Relaxed structures: P4/mmm K2PdCl4(001) on I-42d CuInSe2(110)

3 cells of K2PdCl4(001) on 3 of CuInSe2(110), with [100] along [1-11]; the film is strained by +1.4% and −4.5% in the plane and +1.3% along its normal. The learned potential PET-MAD placed the film on the substrate, for up to three pairs of terminations. DFT then relaxed up to 6 Å on each side of the interface, with the rest of the substrate held and the rest of the film rigid, and the same atoms of each slab alone.

The interface (60 Cl, 33 Cu, 33 In, 30 K, 15 Pd and 66 Se atoms), relaxed in r2SCAN+rVV10:
237
Lattice="7.1032 0 0 -0.067 20.0671 0 0 0 56" pbc="T T F"
Se 2.552 0.927 6.763
Se 0.162 7.616 6.763
Se 4.876 14.305 6.763
Se 4.715 4.078 6.93
Se 2.325 10.767 6.93
Se 7.038 17.456 6.93
In 5.195 6.515 7.635
In 2.805 13.204 7.635
In 0.415 19.893 7.635
Cu 2.667 3.074 7.652
Cu 0.277 9.763 7.652
Cu 4.99 16.452 7.652
Cu 3.309 0.126 8.873
Cu 0.919 6.815 8.873
Cu 5.632 13.504 8.873
Se 1.193 4.343 8.976
Se 5.906 11.032 8.976
Se 3.516 17.721 8.976
In 5.916 3.265 9.077
In 3.526 9.954 9.077
In 1.136 16.643 9.077
Se 5.732 0.689 9.208
Se 3.342 7.378 9.208
Se 0.952 14.067 9.208
Se 2.285 0.762 10.976
Se 6.998 7.451 10.976
Se 4.608 14.14 10.976
In 2.359 3.377 11.099
Cu 4.705 6.684 11.083
In -0.031 10.066 11.099
Cu 2.314 13.372 11.083
In 4.682 16.756 11.099
Cu 7.028 20.061 11.083
Se 4.801 4.273 11.234
Se 2.411 10.962 11.234
Se 0.021 17.651 11.234
Se 5.988 0.937 13.024
Se 3.598 7.626 13.024
Se 1.207 14.315 13.024
In 3.552 0 13.148
Cu 5.908 3.345 13.148
In 1.161 6.689 13.148
Cu 3.518 10.034 13.148
In 5.875 13.378 13.148
Cu 1.128 16.723 13.148
Se 1.099 4.08 13.271
Se 5.812 10.769 13.271
Se 3.422 17.458 13.271
Se 4.65 4.08 15.07
Se 2.26 10.769 15.07
Se 6.973 17.458 15.07
In 0 0 15.194
Cu 2.357 3.345 15.194
In 4.713 6.689 15.194
Cu -0.034 10.034 15.194
In 2.323 13.378 15.194
Cu 4.68 16.723 15.194
Se 2.436 0.937 15.317
Se 0.046 7.626 15.317
Se 4.759 14.315 15.317
Se 1.241 4.282 17.116
Se 5.954 10.971 17.116
Se 3.564 17.66 17.116
Cu 3.552 0 17.239
In 5.908 3.345 17.239
Cu 1.161 6.689 17.239
In 3.518 10.034 17.239
Cu 5.875 13.378 17.239
In 1.128 16.723 17.239
Se 5.845 0.735 17.363
Se 3.455 7.424 17.363
Se 1.065 14.113 17.363
Se 2.294 0.735 19.161
Se 7.007 7.424 19.161
Se 4.617 14.113 19.161
Cu 0 0 19.285
In 2.357 3.345 19.285
Cu 4.713 6.689 19.285
In -0.034 10.034 19.285
Cu 2.323 13.378 19.285
In 4.68 16.723 19.285
Se 4.793 4.282 19.408
Se 2.403 10.971 19.408
Se 0.012 17.66 19.408
Se 5.988 0.937 21.207
Se 3.598 7.626 21.207
Se 1.207 14.315 21.207
In 3.552 0 21.33
Cu 5.908 3.345 21.33
In 1.161 6.689 21.33
Cu 3.518 10.034 21.33
In 5.875 13.378 21.33
Cu 1.128 16.723 21.33
Se 1.099 4.08 21.454
Se 5.812 10.769 21.454
Se 3.422 17.458 21.454
Se 4.636 4.082 23.218
Se 2.272 10.747 23.243
Se 6.98 17.452 23.231
Cu 2.343 3.358 23.393
In 4.704 6.689 23.381
Cu -0.027 10.023 23.373
In 2.322 13.351 23.362
Cu 4.679 16.741 23.385
In 7.024 20.057 23.378
Se 2.413 0.949 23.501
Se 0.039 7.623 23.519
Se 4.744 14.331 23.488
Se 1.205 4.407 25.244
Se 5.964 11.014 25.262
Se 3.583 17.741 25.282
In 5.931 3.341 25.361
In 3.551 10.027 25.415
In 1.195 16.688 25.355
Se 5.733 0.732 25.504
Se 3.393 7.409 25.541
Cu 5.659 13.404 25.515
Se 0.999 14.08 25.502
Cu 3.329 0.081 25.576
Cu 0.881 6.81 25.664
Cu 5.268 6.537 26.74
Cu 2.806 13.154 26.703
Cu 0.267 19.85 26.809
In 2.456 3.293 27.214
In 4.886 16.57 27.202
In 0.077 10.065 27.363
Se 4.866 4.266 27.519
Se 0.15 17.589 27.536
Se 2.28 0.779 27.584
Se 2.526 10.948 27.599
Se 4.751 14.073 27.592
Se 0.008 7.538 27.745
K 3.372 7.503 29.211
Cl 1.679 4.712 29.295
Cl 6.172 11.53 29.316
K 4.891 1.129 29.364
K 1.894 14.609 29.499
Cl 3.778 17.424 29.483
Cl 6.487 18.936 30.537
Pd 5.658 16.797 30.749
Pd 0.29 3.538 30.751
Cl 5.798 5.216 30.761
Pd 0.282 10.168 30.75
Cl 1.95 1.928 31.072
Cl 5.532 8.797 31.06
Cl 1.902 11.842 31.053
Cl 4.683 14.73 31.254
Cl 1.708 8.525 31.6
Cl 0.512 16.184 31.85
Cl 5.93 2.288 31.971
K 6.937 6.761 33.147
K 7.005 13.385 33.111
K 3.502 3.528 33.227
K 3.597 10.194 33.202
K 0.166 20.052 33.198
K 3.434 16.721 33.296
Cl 1.655 1.77 35.258
Cl 5.441 1.767 35.255
Pd -0.007 3.383 35.258
Cl 1.648 5.002 35.259
Cl 5.433 4.995 35.261
Cl 1.633 8.459 35.258
Cl 5.419 8.456 35.255
Pd -0.029 10.073 35.258
Cl 1.625 11.691 35.259
Cl 5.41 11.684 35.261
Cl 1.611 15.148 35.258
Cl 5.396 15.145 35.255
Pd -0.052 16.762 35.258
Cl 1.603 18.38 35.259
Cl 5.388 18.373 35.261
K 0.003 0.038 37.29
K 3.544 3.383 37.289
K -0.019 6.727 37.29
K 3.521 10.072 37.289
K -0.042 13.416 37.29
K 3.499 16.761 37.289
Cl 1.655 1.77 39.32
Cl 5.441 1.767 39.318
Pd -0.007 3.383 39.32
Cl 1.648 5.002 39.321
Cl 5.433 4.995 39.323
Cl 1.633 8.459 39.32
Cl 5.419 8.456 39.318
Pd -0.029 10.073 39.32
Cl 1.625 11.691 39.321
Cl 5.41 11.684 39.323
Cl 1.611 15.148 39.32
Cl 5.396 15.145 39.318
Pd -0.052 16.762 39.32
Cl 1.603 18.38 39.321
Cl 5.388 18.373 39.323
K 0.003 0.038 41.352
K 3.544 3.383 41.352
K -0.019 6.727 41.352
K 3.521 10.072 41.352
K -0.042 13.416 41.352
K 3.499 16.761 41.352
Cl 1.655 1.77 43.382
Cl 5.441 1.767 43.38
Pd -0.007 3.383 43.383
Cl 1.648 5.002 43.383
Cl 5.433 4.995 43.385
Cl 1.633 8.459 43.382
Cl 5.419 8.456 43.38
Pd -0.029 10.073 43.383
Cl 1.625 11.691 43.383
Cl 5.41 11.684 43.385
Cl 1.611 15.148 43.382
Cl 5.396 15.145 43.38
Pd -0.052 16.762 43.383
Cl 1.603 18.38 43.383
Cl 5.388 18.373 43.385
K 0.003 0.039 45.385
K -0.019 6.729 45.385
K -0.041 13.418 45.385
K 3.543 3.386 45.468
K 3.521 10.075 45.468
K 3.499 16.764 45.468
Cl 1.66 1.778 47.449
Cl 5.437 1.771 47.443
Pd -0.007 3.384 47.414
Cl 1.638 8.468 47.449
Cl 5.414 8.46 47.443
Pd -0.029 10.073 47.414
Cl 5.392 15.149 47.443
Cl 1.616 15.157 47.449
Pd -0.051 16.762 47.414
Cl 1.65 4.997 47.456
Cl 5.427 4.982 47.46
Cl 1.627 11.686 47.456
Cl 5.405 11.672 47.46
Cl 1.605 18.375 47.456
Cl 5.383 18.361 47.46
K -0.001 0.045 49.241
K -0.023 6.734 49.241
K -0.045 13.423 49.241

The strained slab of P4/mmm K2PdCl4(001) alone (60 Cl, 30 K and 15 Pd atoms), relaxed in r2SCAN+rVV10:
105
Lattice="7.1032 0 0 -0.067 20.0671 0 0 0 33.6" pbc="T T F"
K 3.851 0.187 6.965
Cl 3.641 17.28 7.053
K 3.668 6.828 7.222
K 2.127 14.595 7.248
Cl 6.57 18.797 7.402
Pd 5.656 16.816 8.123
Cl 5.533 11.732 8.415
Cl 1.745 4.898 8.516
Cl 1.73 1.635 8.641
Cl 5.571 4.934 8.62
Pd 0.106 10.202 8.597
Cl 1.711 11.9 8.568
Pd 0.092 3.298 8.665
Cl 1.787 8.592 8.698
Cl 5.604 8.551 8.674
Cl 4.711 14.835 8.849
Cl 5.485 1.763 8.856
Cl 0.518 16.32 9.267
K 3.619 10.229 10.538
K -0.009 19.94 10.525
K 3.559 3.408 10.636
K 0.086 6.733 10.583
K 6.972 13.419 10.59
K 3.413 16.786 10.747
Cl 5.453 1.76 12.649
Cl 5.431 8.45 12.649
Cl 5.408 15.139 12.649
Cl 1.667 1.763 12.652
Pd 0.005 3.377 12.652
Cl 1.659 4.995 12.653
Cl 5.444 4.988 12.655
Cl 1.645 8.452 12.652
Pd -0.017 10.066 12.652
Cl 1.637 11.684 12.653
Cl 5.422 11.677 12.655
Cl 1.622 15.141 12.652
Pd -0.04 16.755 12.652
Cl 1.615 18.373 12.653
Cl 5.4 18.366 12.655
K 0.015 0.031 14.683
K 3.556 3.376 14.683
K -0.007 6.72 14.683
K 3.533 10.065 14.683
K -0.03 13.409 14.683
K 3.511 16.754 14.683
Cl 1.667 1.763 16.714
Cl 5.453 1.76 16.712
Pd 0.005 3.377 16.714
Cl 1.659 4.995 16.715
Cl 5.444 4.988 16.717
Cl 5.431 8.45 16.712
Cl 1.645 8.452 16.714
Pd -0.017 10.066 16.714
Cl 1.637 11.684 16.715
Cl 5.422 11.677 16.717
Cl 1.622 15.141 16.714
Cl 5.408 15.139 16.712
Pd -0.04 16.755 16.714
Cl 1.615 18.373 16.715
Cl 5.4 18.366 16.717
K 0.015 0.031 18.746
K 3.556 3.376 18.745
K -0.007 6.72 18.746
K 3.533 10.065 18.745
K -0.03 13.409 18.746
K 3.511 16.754 18.745
Cl 1.667 1.763 20.776
Cl 5.453 1.76 20.774
Pd 0.005 3.377 20.777
Cl 1.659 4.995 20.777
Cl 5.444 4.988 20.779
Cl 5.431 8.45 20.774
Cl 1.645 8.452 20.776
Pd -0.017 10.066 20.777
Cl 1.637 11.684 20.777
Cl 5.422 11.677 20.779
Cl 1.622 15.141 20.776
Cl 5.408 15.139 20.774
Pd -0.04 16.755 20.777
Cl 1.615 18.373 20.777
Cl 5.4 18.366 20.779
K 0.015 0.033 22.779
K -0.007 6.722 22.779
K -0.029 13.411 22.779
K 3.555 3.379 22.862
K 3.533 10.068 22.862
K 3.511 16.758 22.862
Cl 1.672 1.772 24.843
Cl 5.449 1.764 24.837
Pd 0.005 3.377 24.808
Cl 1.65 8.461 24.843
Cl 5.426 8.453 24.837
Pd -0.017 10.066 24.808
Cl 5.404 15.142 24.837
Cl 1.628 15.15 24.843
Pd -0.04 16.755 24.808
Cl 1.662 4.99 24.85
Cl 5.439 4.976 24.854
Cl 1.639 11.68 24.85
Cl 5.417 11.665 24.854
Cl 1.617 18.369 24.85
Cl 5.394 18.354 24.854
K 0.011 0.038 26.635
K -0.011 6.728 26.635
K -0.034 13.417 26.635
